Relaxed structures from a DFT study of S at the coincidence interface of Rh(111) with N-terminated TiN(111)

They can include metastable forms and reference structures, such as a clean host or a free molecule. Learned potentials proposed many of the starting structures, and made any amorphous part.

A slab (N52Rh96STi39), relaxed in r2SCAN with the first 42 atoms held:
188
Lattice="10.7495 0 0 -5.3747 9.3093 0 0 0 32.72" pbc="T T F"
Ti 4.55 0.288 12.48
Ti 7.422 0.958 12.477
Ti -0.469 1.658 12.48
Ti 2.421 2.4 12.529
Ti 5.373 3.112 12.477
Ti 8.263 3.81 12.477
Ti 0.378 4.551 12.488
Ti 3.299 5.223 12.488
Ti 6.228 5.936 12.48
Ti -1.627 6.724 12.529
Ti 1.257 7.416 12.488
Ti 4.141 8.067 12.529
Ti -3.73 8.833 12.622
N 0.759 2.892 13.415
N 3.698 3.566 13.418
N -1.256 5.034 13.418
N 1.645 5.73 13.367
N 4.545 6.382 13.415
N -0.37 7.916 13.415
N 2.493 8.59 13.418
N 2.907 0.768 13.537
N 5.789 1.435 13.547
N 8.667 2.158 13.547
N 6.601 4.289 13.547
N -3.284 7.118 13.537
N 5.31 9.304 13.537
Rh 4.339 1.011 15.246
Rh 9.76 1.114 15.246
Rh 6.96 5.757 15.246
Rh 1.761 1.071 15.317
Rh 6.95 1.084 15.296
Rh 8.39 3.339 15.296
Rh 0.394 3.373 15.324
Rh 3.078 3.438 15.32
Rh 5.717 3.459 15.296
Rh -1.057 5.635 15.32
Rh 1.645 5.73 15.347
Rh 4.311 5.826 15.324
Rh -2.448 7.959 15.317
Rh 0.228 7.992 15.324
Rh 2.913 8.118 15.32
Rh 5.621 8.16 15.317
N 10.744 -0.001 6.517
N 2.882 0.715 6.518
N 5.776 1.432 6.506
N 8.675 2.148 6.506
N 0.817 2.861 6.507
N 3.711 3.579 6.506
N 6.607 4.301 6.506
N -1.251 5.016 6.506
N 1.645 5.73 6.5
N 4.543 6.448 6.507
N -3.317 7.166 6.517
N -0.426 7.881 6.507
N 2.475 8.595 6.506
Ti 9.091 0.48 7.276
Ti 1.231 1.195 7.285
Ti 4.124 1.907 7.276
Ti 7.02 2.627 7.264
Ti -0.836 3.346 7.267
Ti 2.056 4.058 7.264
Ti 4.949 4.774 7.267
Ti -2.906 5.494 7.275
Ti -0.009 6.209 7.264
Ti 2.887 6.923 7.264
Ti 5.779 7.639 7.285
Ti -2.076 8.356 7.285
Ti 0.82 9.07 7.267
N 4.533 0.24 8.817
N 7.434 0.955 8.804
N -0.42 1.667 8.817
N 2.467 2.384 8.816
N 5.364 3.104 8.804
N 8.26 3.822 8.804
N 0.406 4.534 8.805
N 3.3 5.255 8.805
N 6.196 5.973 8.817
N -1.664 6.691 8.816
N 1.229 7.401 8.804
N 4.132 8.115 8.816
N -3.73 8.833 8.833
Ti 5.792 1.431 9.93
Ti 8.669 2.161 9.93
Ti 0.807 2.869 9.93
Ti 3.71 3.557 9.934
Ti 6.597 4.288 9.929
Ti -1.27 5.027 9.933
Ti 1.645 5.73 9.908
Ti 4.542 6.435 9.93
Ti -0.414 7.887 9.93
Ti 2.494 8.606 9.934
Ti 10.748 -0.001 9.969
Ti 2.88 0.712 9.969
Ti -3.319 7.17 9.968
N -0.843 3.338 11.145
N 2.057 4.056 11.124
N 4.96 4.772 11.145
N -0.011 6.211 11.124
N 2.889 6.924 11.124
N 0.817 9.08 11.145
N 9.083 0.483 11.16
N 1.233 1.186 11.186
N 4.132 1.912 11.16
N 7.019 2.627 11.159
N -2.906 5.485 11.16
N 5.786 7.645 11.185
N -2.084 8.358 11.185
Rh 0.303 0.333 17.486
Rh 3.017 0.277 17.486
Rh 5.674 0.285 17.491
Rh 8.347 0.322 17.492
Rh -1.033 2.629 17.487
Rh 1.68 2.63 17.503
Rh 4.359 2.626 17.487
Rh 7.017 2.623 17.515
Rh -2.4 4.927 17.488
Rh 0.306 4.945 17.507
Rh 2.989 4.961 17.507
Rh 5.663 4.961 17.488
Rh -1.058 7.245 17.504
Rh -3.763 7.264 17.485
Rh 1.635 7.28 17.507
Rh 4.309 7.309 17.505
Rh 0.301 1.843 19.678
Rh 2.984 1.843 19.688
Rh 5.669 1.848 19.683
Rh 8.363 1.849 19.683
Rh -1.048 4.176 19.683
Rh 1.642 4.171 19.694
Rh 4.329 4.176 19.683
Rh 7.015 4.179 19.678
Rh -2.395 6.504 19.69
Rh 0.293 6.502 19.694
Rh 2.989 6.504 19.694
Rh 5.677 6.506 19.68
Rh -3.733 8.828 19.683
Rh -1.054 8.829 19.678
Rh 1.641 8.829 19.687
Rh 4.335 8.831 19.688
Rh 1.641 1.071 21.896
Rh 4.335 1.071 21.882
Rh 7.018 1.072 21.899
Rh 9.699 1.077 21.882
Rh 0.294 3.401 21.886
Rh 2.988 3.396 21.89
Rh 5.672 3.391 21.884
Rh 8.357 3.394 21.886
Rh -1.049 5.726 21.894
Rh 1.641 5.728 21.89
Rh 4.328 5.723 21.892
Rh 7.013 5.719 21.891
Rh -2.385 8.055 21.893
Rh 0.305 8.055 21.881
Rh 2.982 8.057 21.885
Rh 5.667 8.055 21.894
Rh 0.302 0.286 24.078
Rh 2.977 0.284 24.077
Rh 5.664 0.29 24.065
Rh 8.367 0.292 24.065
Rh -1.046 2.625 24.068
Rh 1.638 2.618 24.063
Rh 4.324 2.62 24.069
Rh 7.013 2.63 24.066
Rh 2.985 4.949 24.068
Rh -2.399 4.961 24.078
Rh 0.291 4.953 24.068
Rh 5.674 4.958 24.076
Rh -3.737 7.277 24.055
Rh -1.059 7.278 24.076
Rh 1.641 7.275 24.073
Rh 4.338 7.275 24.078
Rh 5.673 1.847 26.217
Rh 8.358 1.846 26.218
Rh 0.295 1.856 26.223
Rh 2.99 1.856 26.224
Rh 7.016 4.136 26.216
Rh -1.039 4.166 26.225
Rh 1.643 4.172 26.215
Rh 4.324 4.165 26.224
Rh 0.308 6.497 26.224
Rh 2.977 6.5 26.224
Rh -1.013 8.846 26.215
Rh 1.642 8.829 26.217
Rh 4.298 8.849 26.215
Rh -2.341 6.474 26.31
Rh 5.626 6.472 26.311
Rh -3.733 8.883 26.31
S -3.732 7.277 27.873

A slab (N52Rh96STi39), relaxed in r2SCAN with the first 42 atoms held:
188
Lattice="10.7495 0 0 -5.3747 9.3093 0 0 0 32.72" pbc="T T F"
Ti 4.55 0.288 12.48
Ti 7.422 0.958 12.477
Ti -0.469 1.658 12.48
Ti 2.421 2.4 12.529
Ti 5.373 3.112 12.477
Ti 8.263 3.81 12.477
Ti 0.378 4.551 12.488
Ti 3.299 5.223 12.488
Ti 6.228 5.936 12.48
Ti -1.627 6.724 12.529
Ti 1.257 7.416 12.488
Ti 4.141 8.067 12.529
Ti -3.73 8.833 12.622
N 0.759 2.892 13.415
N 3.698 3.566 13.418
N -1.256 5.034 13.418
N 1.645 5.73 13.367
N 4.545 6.382 13.415
N -0.37 7.916 13.415
N 2.493 8.59 13.418
N 2.907 0.768 13.537
N 5.789 1.435 13.547
N 8.667 2.158 13.547
N 6.601 4.289 13.547
N -3.284 7.118 13.537
N 5.31 9.304 13.537
Rh 4.339 1.011 15.246
Rh 9.76 1.114 15.246
Rh 6.96 5.757 15.246
Rh 1.761 1.071 15.317
Rh 6.95 1.084 15.296
Rh 8.39 3.339 15.296
Rh 0.394 3.373 15.324
Rh 3.078 3.438 15.32
Rh 5.717 3.459 15.296
Rh -1.057 5.635 15.32
Rh 1.645 5.73 15.347
Rh 4.311 5.826 15.324
Rh -2.448 7.959 15.317
Rh 0.228 7.992 15.324
Rh 2.913 8.118 15.32
Rh 5.621 8.16 15.317
N 10.744 0 6.518
N 2.882 0.715 6.518
N 5.776 1.433 6.506
N 8.675 2.148 6.506
N 0.817 2.861 6.508
N 3.711 3.579 6.507
N 6.607 4.301 6.506
N -1.251 5.017 6.507
N 1.645 5.73 6.5
N 4.543 6.448 6.507
N -3.317 7.166 6.517
N -0.426 7.881 6.507
N 2.475 8.595 6.506
Ti 9.091 0.48 7.276
Ti 1.231 1.195 7.286
Ti 4.124 1.907 7.276
Ti 7.019 2.627 7.264
Ti -0.836 3.346 7.268
Ti 2.056 4.059 7.265
Ti 4.949 4.774 7.267
Ti -2.906 5.494 7.276
Ti -0.009 6.209 7.265
Ti 2.887 6.923 7.265
Ti 5.779 7.639 7.285
Ti -2.076 8.356 7.285
Ti 0.82 9.07 7.268
N 4.533 0.24 8.817
N 7.434 0.955 8.805
N -0.42 1.667 8.817
N 2.467 2.384 8.817
N 5.364 3.104 8.804
N 8.26 3.822 8.804
N 0.405 4.534 8.805
N 3.3 5.255 8.805
N 6.195 5.974 8.817
N -1.664 6.691 8.817
N 1.228 7.401 8.805
N 4.132 8.115 8.816
N -3.73 8.833 8.833
Ti 5.791 1.431 9.93
Ti 8.668 2.162 9.93
Ti 0.806 2.869 9.931
Ti 3.71 3.557 9.933
Ti 6.597 4.288 9.93
Ti -1.271 5.027 9.934
Ti 1.644 5.73 9.909
Ti 4.541 6.435 9.929
Ti -0.414 7.887 9.93
Ti 2.494 8.606 9.934
Ti 10.747 0 9.968
Ti 2.879 0.711 9.969
Ti -3.319 7.169 9.968
N -0.843 3.338 11.146
N 2.056 4.056 11.124
N 4.959 4.772 11.145
N -0.011 6.211 11.125
N 2.889 6.924 11.125
N 0.817 9.08 11.146
N 9.083 0.484 11.16
N 1.233 1.186 11.185
N 4.131 1.912 11.16
N 7.019 2.627 11.16
N -2.906 5.486 11.16
N 5.785 7.645 11.185
N -2.084 8.358 11.186
Rh 0.304 0.335 17.487
Rh 3.019 0.28 17.484
Rh 5.674 0.287 17.486
Rh 8.348 0.322 17.49
Rh -1.03 2.631 17.489
Rh 1.679 2.63 17.504
Rh 4.359 2.632 17.491
Rh 7.021 2.625 17.512
Rh -2.4 4.928 17.486
Rh 0.308 4.946 17.507
Rh 2.994 4.96 17.51
Rh 5.661 4.96 17.49
Rh -1.057 7.247 17.502
Rh -3.763 7.264 17.484
Rh 1.637 7.278 17.507
Rh 4.31 7.312 17.504
Rh 0.299 1.843 19.683
Rh 2.985 1.839 19.686
Rh 5.678 1.843 19.678
Rh 8.365 1.848 19.684
Rh -1.047 4.176 19.683
Rh 1.638 4.172 19.693
Rh 4.333 4.176 19.688
Rh 7.023 4.176 19.678
Rh -2.392 6.505 19.686
Rh 0.294 6.507 19.692
Rh 2.987 6.513 19.693
Rh 5.68 6.514 19.677
Rh -3.732 8.831 19.68
Rh -1.049 8.831 19.676
Rh 1.644 8.834 19.683
Rh 4.334 8.837 19.693
Rh 1.647 1.077 21.896
Rh 4.334 1.072 21.886
Rh 7.018 1.077 21.897
Rh 9.706 1.077 21.9
Rh 0.302 3.405 21.893
Rh 2.998 3.404 21.87
Rh 5.667 3.404 21.872
Rh 8.357 3.402 21.897
Rh -1.045 5.726 21.889
Rh 1.645 5.727 21.889
Rh 4.33 5.716 21.868
Rh 7.014 5.726 21.887
Rh -2.388 8.055 21.89
Rh 0.305 8.056 21.886
Rh 2.989 8.054 21.896
Rh 5.673 8.052 21.896
Rh 0.296 0.303 24.076
Rh 2.983 0.298 24.067
Rh 5.679 0.298 24.067
Rh 8.369 0.301 24.078
Rh -1.045 2.621 24.077
Rh 1.638 2.622 24.068
Rh 4.33 2.623 24.063
Rh 7.022 2.621 24.072
Rh -2.391 4.949 24.067
Rh 0.297 4.948 24.072
Rh 2.987 4.948 24.067
Rh 5.67 4.951 24.062
Rh -3.739 7.282 24.068
Rh -1.044 7.28 24.06
Rh 1.649 7.282 24.071
Rh 4.33 7.284 24.069
Rh 2.992 1.85 26.216
Rh 5.678 1.853 26.216
Rh -1.043 4.224 26.225
Rh 1.649 4.174 26.216
Rh 4.334 4.175 26.215
Rh 7.017 4.174 26.217
Rh -2.39 6.5 26.215
Rh 0.305 6.502 26.217
Rh 2.992 6.501 26.215
Rh 5.675 6.501 26.217
Rh -3.687 8.806 26.223
Rh -1.041 8.835 26.215
Rh 1.605 8.807 26.225
Rh 0.338 1.868 26.313
Rh 8.329 1.87 26.319
Rh 4.334 8.791 26.313
S 9.711 1.072 27.897

A slab (N52Rh95STi39), relaxed in r2SCAN with the first 42 atoms held:
187
Lattice="10.7495 0 0 -5.3747 9.3093 0 0 0 32.72" pbc="T T F"
Ti 4.55 0.288 12.48
Ti 7.422 0.958 12.477
Ti -0.469 1.658 12.48
Ti 2.421 2.4 12.529
Ti 5.373 3.112 12.477
Ti 8.263 3.81 12.477
Ti 0.378 4.551 12.488
Ti 3.299 5.223 12.488
Ti 6.228 5.936 12.48
Ti -1.627 6.724 12.529
Ti 1.257 7.416 12.488
Ti 4.141 8.067 12.529
Ti -3.73 8.833 12.622
N 0.759 2.892 13.415
N 3.698 3.566 13.418
N -1.256 5.034 13.418
N 1.645 5.73 13.367
N 4.545 6.382 13.415
N -0.37 7.916 13.415
N 2.493 8.59 13.418
N 2.907 0.768 13.537
N 5.789 1.435 13.547
N 8.667 2.158 13.547
N 6.601 4.289 13.547
N -3.284 7.118 13.537
N 5.31 9.304 13.537
Rh 4.339 1.011 15.246
Rh 9.76 1.114 15.246
Rh 6.96 5.757 15.246
Rh 1.761 1.071 15.317
Rh 6.95 1.084 15.296
Rh 8.39 3.339 15.296
Rh 0.394 3.373 15.324
Rh 3.078 3.438 15.32
Rh 5.717 3.459 15.296
Rh -1.057 5.635 15.32
Rh 1.645 5.73 15.347
Rh 4.311 5.826 15.324
Rh -2.448 7.959 15.317
Rh 0.228 7.992 15.324
Rh 2.913 8.118 15.32
Rh 5.621 8.16 15.317
N 10.744 -0.001 6.518
N 2.882 0.715 6.518
N 5.777 1.433 6.506
N 8.676 2.148 6.506
N 0.817 2.861 6.508
N 3.711 3.579 6.507
N 6.607 4.301 6.506
N -1.251 5.017 6.507
N 1.645 5.73 6.5
N 4.543 6.448 6.507
N -3.317 7.166 6.518
N -0.426 7.881 6.507
N 2.475 8.595 6.507
Ti 9.091 0.48 7.276
Ti 1.231 1.195 7.286
Ti 4.124 1.907 7.276
Ti 7.02 2.627 7.264
Ti -0.835 3.346 7.268
Ti 2.057 4.058 7.265
Ti 4.949 4.774 7.268
Ti -2.906 5.495 7.276
Ti -0.009 6.209 7.265
Ti 2.887 6.923 7.265
Ti 5.779 7.639 7.285
Ti -2.076 8.356 7.286
Ti 0.82 9.07 7.268
N 4.533 0.24 8.817
N 7.434 0.955 8.805
N -0.419 1.667 8.817
N 2.467 2.384 8.817
N 5.364 3.104 8.805
N 8.261 3.822 8.804
N 0.406 4.534 8.805
N 3.3 5.255 8.805
N 6.196 5.974 8.817
N -1.664 6.691 8.816
N 1.229 7.401 8.805
N 4.132 8.115 8.817
N -3.73 8.833 8.834
Ti 5.792 1.431 9.93
Ti 8.669 2.162 9.931
Ti 0.806 2.869 9.93
Ti 3.71 3.557 9.934
Ti 6.598 4.288 9.93
Ti -1.271 5.028 9.934
Ti 1.644 5.73 9.909
Ti 4.542 6.435 9.93
Ti -0.414 7.887 9.93
Ti 2.494 8.606 9.934
Ti 10.748 0 9.968
Ti 2.88 0.712 9.969
Ti -3.319 7.17 9.968
N -0.843 3.339 11.146
N 2.056 4.056 11.125
N 4.96 4.772 11.145
N -0.011 6.211 11.125
N 2.889 6.924 11.125
N 0.817 9.08 11.146
N 9.083 0.484 11.16
N 1.233 1.186 11.186
N 4.132 1.912 11.16
N 7.019 2.627 11.16
N -2.906 5.486 11.16
N 5.786 7.645 11.185
N -2.084 8.358 11.185
Rh 0.305 0.336 17.484
Rh 3.021 0.28 17.484
Rh 5.677 0.287 17.489
Rh 8.35 0.324 17.488
Rh -1.029 2.632 17.488
Rh 1.682 2.633 17.503
Rh 4.363 2.629 17.487
Rh 7.021 2.627 17.513
Rh -2.396 4.93 17.487
Rh 0.309 4.949 17.516
Rh 2.993 4.963 17.508
Rh 5.667 4.963 17.486
Rh -1.054 7.249 17.503
Rh -3.761 7.266 17.483
Rh 1.639 7.281 17.509
Rh 4.312 7.312 17.503
Rh 0.306 1.846 19.676
Rh 2.995 1.844 19.686
Rh 5.678 1.852 19.684
Rh 8.365 1.852 19.682
Rh -1.043 4.179 19.682
Rh 1.652 4.174 19.7
Rh 4.342 4.177 19.681
Rh 7.02 4.181 19.68
Rh -2.389 6.508 19.684
Rh 0.298 6.51 19.694
Rh 2.996 6.511 19.692
Rh 5.682 6.511 19.676
Rh -3.728 8.833 19.678
Rh -1.046 8.837 19.68
Rh 1.647 8.84 19.686
Rh 4.338 8.838 19.688
Rh 1.649 1.078 21.886
Rh 4.34 1.076 21.893
Rh 7.025 1.079 21.893
Rh 9.711 1.082 21.887
Rh 0.3 3.41 21.887
Rh 2.985 3.408 21.871
Rh 5.681 3.4 21.895
Rh 8.366 3.406 21.887
Rh -1.047 5.734 21.894
Rh 1.645 5.735 21.892
Rh 4.333 5.729 21.883
Rh 7.019 5.729 21.886
Rh -2.381 8.06 21.889
Rh 0.308 8.058 21.884
Rh 2.991 8.06 21.89
Rh 5.68 8.059 21.887
Rh 0.306 0.304 24.067
Rh 2.99 0.304 24.072
Rh 5.674 0.316 24.104
Rh 8.38 0.297 24.057
Rh -1.033 2.633 24.062
Rh 1.648 2.634 24.053
Rh 4.31 2.641 24.061
Rh 7.007 2.627 24.105
Rh -2.387 4.953 24.061
Rh 0.3 4.96 24.069
Rh 2.987 4.954 24.059
Rh 5.673 4.957 24.071
Rh -3.728 7.284 24.063
Rh -1.035 7.289 24.06
Rh 1.651 7.28 24.066
Rh 4.336 7.284 24.065
S 6.099 1.628 26.145
Rh 0.341 1.853 26.221
Rh 2.975 1.853 26.21
Rh -1.034 4.178 26.221
Rh 1.654 4.179 26.213
Rh 4.325 4.201 26.211
Rh 7.043 4.242 26.238
Rh -2.383 6.507 26.222
Rh 0.31 6.506 26.22
Rh 3.011 6.482 26.221
Rh 5.679 6.511 26.225
Rh -3.728 8.835 26.225
Rh -1.083 8.785 26.236
Rh 4.359 8.824 26.226
Rh 8.446 1.851 26.252
Rh 1.689 8.776 26.252

A slab (N52Rh96STi39), relaxed in r2SCAN with the first 42 atoms held:
188
Lattice="10.7495 0 0 -5.3747 9.3093 0 0 0 32.72" pbc="T T F"
Ti 4.55 0.288 12.48
Ti 7.422 0.958 12.477
Ti -0.469 1.658 12.48
Ti 2.421 2.4 12.529
Ti 5.373 3.112 12.477
Ti 8.263 3.81 12.477
Ti 0.378 4.551 12.488
Ti 3.299 5.223 12.488
Ti 6.228 5.936 12.48
Ti -1.627 6.724 12.529
Ti 1.257 7.416 12.488
Ti 4.141 8.067 12.529
Ti -3.73 8.833 12.622
N 0.759 2.892 13.415
N 3.698 3.566 13.418
N -1.256 5.034 13.418
N 1.645 5.73 13.367
N 4.545 6.382 13.415
N -0.37 7.916 13.415
N 2.493 8.59 13.418
N 2.907 0.768 13.537
N 5.789 1.435 13.547
N 8.667 2.158 13.547
N 6.601 4.289 13.547
N -3.284 7.118 13.537
N 5.31 9.304 13.537
Rh 4.339 1.011 15.246
Rh 9.76 1.114 15.246
Rh 6.96 5.757 15.246
Rh 1.761 1.071 15.317
Rh 6.95 1.084 15.296
Rh 8.39 3.339 15.296
Rh 0.394 3.373 15.324
Rh 3.078 3.438 15.32
Rh 5.717 3.459 15.296
Rh -1.057 5.635 15.32
Rh 1.645 5.73 15.347
Rh 4.311 5.826 15.324
Rh -2.448 7.959 15.317
Rh 0.228 7.992 15.324
Rh 2.913 8.118 15.32
Rh 5.621 8.16 15.317
S 2.469 2.374 5.651
N 2.828 0.938 6.396
N 1.044 2.79 6.39
N 3.541 3.408 6.387
N 5.772 1.438 6.545
N 8.717 2.159 6.476
N 6.582 4.295 6.471
N -1.237 4.989 6.475
N 1.641 5.714 6.545
N 4.539 6.401 6.479
N -3.302 7.182 6.486
N -0.455 7.902 6.48
N 2.478 8.59 6.483
N -5.363 9.305 6.559
Ti 9.077 0.471 7.293
Ti 7.061 2.635 7.275
Ti -0.826 3.35 7.256
Ti 4.951 4.757 7.251
Ti -2.907 5.487 7.267
Ti -0.039 6.232 7.279
Ti 2.893 6.938 7.287
Ti 5.772 7.594 7.296
Ti -2.082 8.345 7.279
Ti 0.839 9.052 7.286
Ti 4.271 1.858 7.543
Ti 2.022 4.198 7.537
Ti 1.132 1.082 7.561
N 8.272 3.814 8.723
N 6.189 5.959 8.738
N -1.665 6.7 8.734
N 4.521 0.239 8.769
N 7.452 0.952 8.771
N -0.412 1.677 8.769
N 5.358 3.111 8.752
N 0.398 4.519 8.756
N 3.308 5.234 8.757
N 1.221 7.414 8.774
N 4.124 8.095 8.784
N -3.716 8.83 8.781
N 2.466 2.38 8.865
Ti 8.703 2.148 9.928
Ti 6.609 4.263 9.918
Ti -1.251 5.043 9.915
Ti 4.516 6.406 9.924
Ti -0.422 7.923 9.933
Ti 2.495 8.609 9.941
Ti 2.87 0.726 10.026
Ti 5.818 1.431 9.968
Ti 0.823 2.858 9.993
Ti 3.704 3.544 9.992
Ti 1.628 5.756 9.953
Ti -3.342 7.174 9.955
Ti 5.36 9.279 10.01
N -0.852 3.347 11.141
N 2.051 4.069 11.141
N 4.972 4.773 11.14
N -2.906 5.482 11.139
N -0.022 6.216 11.124
N 2.891 6.928 11.13
N 9.076 0.48 11.167
N 1.226 1.177 11.207
N 4.142 1.909 11.179
N 7.031 2.632 11.161
N 5.788 7.629 11.188
N -2.087 8.344 11.181
N 0.824 9.075 11.154
Rh 0.302 0.334 17.485
Rh 3.018 0.278 17.485
Rh 5.674 0.285 17.489
Rh 8.347 0.322 17.488
Rh -1.03 2.631 17.489
Rh 1.681 2.63 17.505
Rh 4.36 2.629 17.488
Rh 7.019 2.625 17.513
Rh -2.398 4.926 17.489
Rh 0.307 4.946 17.509
Rh 2.991 4.962 17.509
Rh 5.666 4.963 17.487
Rh -1.057 7.246 17.504
Rh -3.762 7.264 17.485
Rh 1.635 7.279 17.509
Rh 4.309 7.311 17.505
Rh 0.301 1.844 19.68
Rh 2.989 1.844 19.689
Rh 5.673 1.848 19.681
Rh 8.362 1.849 19.681
Rh -1.046 4.175 19.685
Rh 1.644 4.172 19.696
Rh 4.333 4.175 19.685
Rh 7.018 4.176 19.681
Rh -2.392 6.504 19.689
Rh 0.296 6.506 19.696
Rh 2.99 6.506 19.696
Rh 5.678 6.507 19.679
Rh -3.731 8.83 19.682
Rh -1.049 8.832 19.68
Rh 1.643 8.834 19.686
Rh 4.334 8.834 19.69
Rh 1.644 1.073 21.893
Rh 4.333 1.069 21.891
Rh 7.02 1.073 21.895
Rh 9.706 1.075 21.89
Rh 0.298 3.403 21.89
Rh 2.989 3.398 21.893
Rh 5.675 3.397 21.894
Rh 8.36 3.4 21.894
Rh -1.045 5.726 21.893
Rh 1.644 5.727 21.893
Rh 4.329 5.724 21.89
Rh 7.015 5.726 21.891
Rh -2.387 8.053 21.894
Rh 0.303 8.054 21.89
Rh 2.988 8.056 21.894
Rh 5.673 8.053 21.893
Rh 0.299 0.297 24.072
Rh 2.985 0.294 24.072
Rh 5.673 0.294 24.072
Rh 8.363 0.297 24.073
Rh -1.046 2.624 24.072
Rh 1.64 2.623 24.071
Rh 4.328 2.62 24.072
Rh 7.016 2.623 24.074
Rh 2.985 4.949 24.076
Rh -2.392 4.953 24.073
Rh 0.296 4.952 24.076
Rh 5.671 4.95 24.071
Rh -3.735 7.278 24.072
Rh -1.046 7.279 24.071
Rh 1.643 7.278 24.076
Rh 4.329 7.277 24.071
Rh 0.3 1.847 26.225
Rh 2.989 1.846 26.225
Rh 5.676 1.848 26.226
Rh 8.362 1.848 26.227
Rh -1.044 4.174 26.226
Rh 1.645 4.173 26.225
Rh 4.333 4.174 26.226
Rh 7.019 4.173 26.227
Rh -2.388 6.501 26.225
Rh 0.3 6.502 26.225
Rh 2.989 6.502 26.226
Rh 5.675 6.501 26.225
Rh -3.73 8.829 26.225
Rh -1.042 8.829 26.225
Rh 1.644 8.83 26.227
Rh 4.332 8.83 26.225
